Relaxed structures from a DFT study of interstitial K in Ta2O5 (C2/c)

They can include metastable forms and reference structures, such as a clean host or a free molecule. Learned potentials proposed many of the starting structures, and made any amorphous part.

A periodic cell (KO50Ta20, charge -1), relaxed in HSE06:
71
Lattice="6.4114 -7.3006 0.0282 -7.7548 -2.4335 5.341 -5.068 -7.3006 -5.3974" pbc="T T T"
Ta -0.814 -13.481 -4.217
O 1.02 -13.961 -4.049
K 1.022 -11.034 -4.041
Ta -3.569 -10.945 -3.955
Ta -3.549 -6.166 -3.894
O -1.824 -14.972 -3.397
O -1.715 -10.054 -3.434
O -4.261 -9.439 -2.916
O -0.791 -12.417 -2.693
O -7.147 -9.993 -2.551
O -0.734 -7.53 -2.553
O -4.042 -4.766 -2.586
O -3.239 -11.824 -2.044
O 3.14 -9.399 -2.037
O -3.17 -7.016 -1.987
Ta -1.417 -10.955 -1.494
O 0.42 -10.318 -1.492
Ta -7.845 -8.469 -1.52
Ta -1.41 -6.02 -1.461
O -6.05 -7.789 -1.406
Ta -4.295 -13.376 -1.257
O -6.11 -12.749 -1.291
Ta -4.291 -8.489 -1.33
O 0.37 -5.351 -1.348
Ta 2.123 -6.065 -1.228
Ta 2.198 -10.906 -1.127
O -2.445 -14.217 -0.74
O -8.829 -11.813 -0.748
O -2.391 -9.39 -0.741
O 3.915 -7.076 -0.698
O -2.371 -4.508 -0.621
O -8.054 -14.522 -0.182
O -4.842 -9.981 -0.227
O 1.496 -2.726 -0.156
O 1.434 -7.583 -0.137
O -4.974 -5.105 -0.132
O -4.909 -14.823 -0.048
O -1.411 -11.899 0.073
O -7.951 -9.34 0.079
O -1.386 -7.022 0.084
O -1.405 -2.181 0.142
O -10.367 -10.098 0.612
O -3.933 -7.642 0.613
O -3.95 -12.475 0.652
O 2.422 -5.237 0.679
O -3.903 -2.767 0.682
Ta -2.055 -8.521 1.145
O -6.698 -11.232 1.226
Ta -8.544 -10.835 1.185
Ta -8.525 -6.088 1.16
O -0.319 -9.286 1.301
O -6.763 -6.807 1.252
Ta -2.027 -3.661 1.285
Ta -4.849 -10.831 1.405
Ta 1.42 -8.524 1.443
Ta -4.994 -6.154 1.361
O -0.286 -4.374 1.384
O -9.463 -7.648 1.919
O -3.139 -5.204 1.928
O -3.056 -10.05 1.985
O -5.544 -9.373 2.508
O -5.631 -4.627 2.497
O 0.754 -7.073 2.582
O -2.09 -7.533 2.686
O -8.525 -5.141 2.751
O -4.665 -6.941 3.27
O -4.622 -2.112 3.329
Ta -2.829 -6.068 3.778
Ta -2.74 -10.982 3.918
O -0.98 -10.278 4.032
Ta -5.607 -3.68 4.048

A periodic cell (KO50Ta20, charge +1), relaxed in DD-RSH-CAM:
71
Lattice="6.4114 -7.3006 0.0282 -7.7548 -2.4335 5.341 -5.068 -7.3006 -5.3974" pbc="T T T"
Ta -0.744 -13.377 -4.086
Ta -3.689 -10.947 -3.952
O -5.394 -6.737 -3.997
Ta -3.61 -6.06 -3.968
O -1.812 -14.913 -3.393
O -1.839 -10.082 -3.383
O 2.151 -11.872 -2.839
O -4.33 -9.485 -2.8
O -7.216 -9.958 -2.692
O -0.844 -7.53 -2.695
O -0.813 -12.408 -2.537
O -3.319 -11.83 -2.044
O 3.167 -9.438 -1.993
O -3.301 -6.949 -2.03
Ta -7.948 -8.5 -1.603
Ta -1.48 -10.901 -1.469
Ta -1.459 -6.069 -1.459
O -6.09 -12.736 -1.364
O 0.314 -10.259 -1.378
O 0.371 -5.479 -1.447
Ta -4.298 -13.393 -1.319
Ta 2.093 -10.918 -1.281
Ta -4.321 -8.473 -1.278
O -6.153 -7.905 -1.285
Ta 2.168 -6.046 -1.115
O -2.46 -14.248 -0.696
O -8.938 -11.92 -0.72
O -2.515 -9.344 -0.724
O -2.426 -4.523 -0.726
O 3.99 -6.939 -0.576
O -4.942 -14.873 -0.163
O -8.098 -9.642 -0.164
O -4.877 -5.105 -0.198
O 1.432 -7.533 -0.077
O 1.412 -2.69 -0.111
O -4.951 -9.934 -0.035
O -7.883 -14.34 0.101
O -1.594 -11.766 0.111
O -1.49 -7.035 0.076
O -1.453 -2.151 0.102
O -3.997 -12.506 0.65
O -10.428 -10.091 0.633
O -3.975 -2.758 0.616
O -4.017 -7.597 0.664
O 2.448 -5.18 0.712
Ta -8.615 -11.042 1.158
Ta -2.173 -8.518 1.214
Ta -8.603 -5.954 1.209
Ta -2.12 -3.636 1.178
O -6.769 -11.508 1.314
O -0.397 -9.191 1.284
K -6.799 -8.569 1.33
O -6.749 -6.346 1.256
O -0.364 -4.351 1.309
Ta -4.936 -11.001 1.45
Ta 1.372 -8.565 1.414
Ta -4.89 -5.947 1.417
O -9.499 -7.604 1.929
O -3.101 -10.075 1.987
O -3.118 -5.168 2
O 0.759 -7.054 2.549
O -5.579 -4.511 2.544
O -5.426 -9.614 2.777
O -2.172 -7.557 2.768
O -8.567 -5.085 2.793
O -4.658 -6.963 3.311
O -4.701 -2.077 3.277
Ta -2.797 -10.897 3.943
Ta -2.792 -6.102 3.929
O -1.026 -10.246 4.034
Ta -5.676 -3.621 4.121

A periodic cell (KO50Ta20, net moment 1 μB), relaxed in DD-RSH-CAM:
71
Lattice="6.4114 -7.3006 0.0282 -7.7548 -2.4335 5.341 -5.068 -7.3006 -5.3974" pbc="T T T"
Ta -0.742 -13.381 -4.084
O -5.399 -6.746 -4
Ta -3.608 -6.062 -3.953
Ta -3.687 -10.943 -3.945
O -1.823 -14.913 -3.403
O -1.857 -10.084 -3.377
O 2.135 -11.87 -2.846
O -4.337 -9.493 -2.795
O -7.222 -9.955 -2.702
O -0.848 -7.527 -2.693
O -0.805 -12.406 -2.537
O -3.322 -11.837 -2.041
O 3.182 -9.438 -1.978
O -3.293 -6.95 -2.034
Ta -7.948 -8.497 -1.605
Ta -1.478 -10.896 -1.476
Ta -1.463 -6.077 -1.472
O 0.374 -5.476 -1.458
O -6.093 -12.734 -1.361
O 0.318 -10.256 -1.368
Ta -4.303 -13.397 -1.31
Ta 2.092 -10.918 -1.28
Ta -4.328 -8.488 -1.261
O -6.158 -7.901 -1.286
Ta 2.164 -6.038 -1.113
O -2.462 -14.246 -0.697
O -8.943 -11.925 -0.728
O -2.499 -9.344 -0.722
O -2.433 -4.519 -0.722
O 3.992 -6.941 -0.577
O -4.944 -14.874 -0.158
O -8.098 -9.642 -0.166
O -4.877 -5.102 -0.198
O 1.426 -7.528 -0.076
O 1.41 -2.692 -0.11
O -4.946 -9.93 -0.03
O -7.882 -14.342 0.101
O -1.593 -11.771 0.105
O -1.479 -7.03 0.075
O -1.451 -2.152 0.097
O -3.998 -12.51 0.644
O -10.435 -10.087 0.627
O -3.978 -2.755 0.619
O -4 -7.594 0.661
O 2.454 -5.179 0.714
Ta -8.616 -11.037 1.148
Ta -2.17 -8.512 1.207
Ta -8.599 -5.952 1.199
Ta -2.117 -3.642 1.169
O -6.773 -11.492 1.312
O -0.393 -9.191 1.288
K -6.792 -8.58 1.325
O -6.746 -6.348 1.252
O -0.364 -4.357 1.314
Ta 1.375 -8.565 1.414
Ta -4.895 -5.951 1.418
Ta -4.934 -11.008 1.466
O -9.514 -7.603 1.931
O -3.095 -10.066 1.983
O -3.111 -5.169 2.002
O -5.575 -4.509 2.542
O 0.757 -7.055 2.554
O -5.426 -9.613 2.785
O -2.171 -7.555 2.771
O -8.56 -5.084 2.79
O -4.656 -6.961 3.312
O -4.707 -2.075 3.277
Ta -2.797 -10.896 3.934
Ta -2.793 -6.104 3.926
O -1.023 -10.247 4.032
Ta -5.674 -3.622 4.124

A periodic cell (KO50Ta20, charge -1), relaxed in DD-RSH-CAM:
71
Lattice="6.4114 -7.3006 0.0282 -7.7548 -2.4335 5.341 -5.068 -7.3006 -5.3974" pbc="T T T"
Ta -0.815 -13.476 -4.219
O 1.021 -13.928 -4.048
K 1.023 -11.035 -4.038
Ta -3.566 -10.942 -3.948
Ta -3.541 -6.164 -3.892
O -1.827 -14.962 -3.389
O -1.717 -10.046 -3.425
O -4.246 -9.453 -2.892
O -0.802 -12.405 -2.707
O -7.163 -9.981 -2.579
O -0.752 -7.521 -2.576
O -4.04 -4.763 -2.585
O -3.236 -11.832 -2.051
O 3.139 -9.406 -2.04
O -3.172 -7.021 -1.994
Ta -1.423 -10.959 -1.499
O 0.421 -10.349 -1.484
Ta -7.847 -8.471 -1.528
Ta -1.413 -6.031 -1.468
O -6.05 -7.825 -1.405
O -6.112 -12.778 -1.297
Ta -4.284 -8.494 -1.32
O 0.369 -5.39 -1.349
Ta -4.291 -13.383 -1.25
Ta 2.123 -6.069 -1.223
Ta 2.2 -10.911 -1.121
O -2.442 -14.226 -0.731
O -8.829 -11.823 -0.744
O -2.39 -9.399 -0.732
O 3.92 -7.075 -0.689
O -2.373 -4.519 -0.622
O -8.054 -14.516 -0.183
O -4.833 -9.972 -0.205
O 1.45 -7.571 -0.118
O -4.953 -5.098 -0.114
O 1.512 -2.716 -0.136
O -4.897 -14.811 -0.033
O -1.423 -11.909 0.057
O -7.955 -9.357 0.056
O -1.406 -7.034 0.067
O -1.422 -2.189 0.118
O -3.946 -12.467 0.643
O -10.362 -10.089 0.604
O -3.938 -7.631 0.608
O 2.426 -5.227 0.668
O -3.907 -2.757 0.672
Ta -2.063 -8.519 1.14
O -6.699 -11.233 1.233
Ta -8.546 -10.831 1.175
Ta -8.526 -6.084 1.157
O -0.321 -9.247 1.305
O -6.756 -6.774 1.254
Ta -2.036 -3.658 1.268
Ta -4.85 -10.831 1.41
Ta 1.425 -8.517 1.449
Ta -4.985 -6.146 1.374
O -0.29 -4.337 1.378
O -9.462 -7.636 1.928
O -3.134 -5.192 1.939
O -3.061 -10.044 1.989
O -5.533 -9.391 2.53
O -5.616 -4.634 2.518
O 0.77 -7.079 2.597
O -2.11 -7.527 2.671
O -8.54 -5.13 2.732
O -4.666 -6.952 3.265
O -4.623 -2.12 3.32
Ta -2.833 -6.074 3.771
Ta -2.746 -10.984 3.908
O -0.982 -10.311 4.031
Ta -5.606 -3.683 4.056
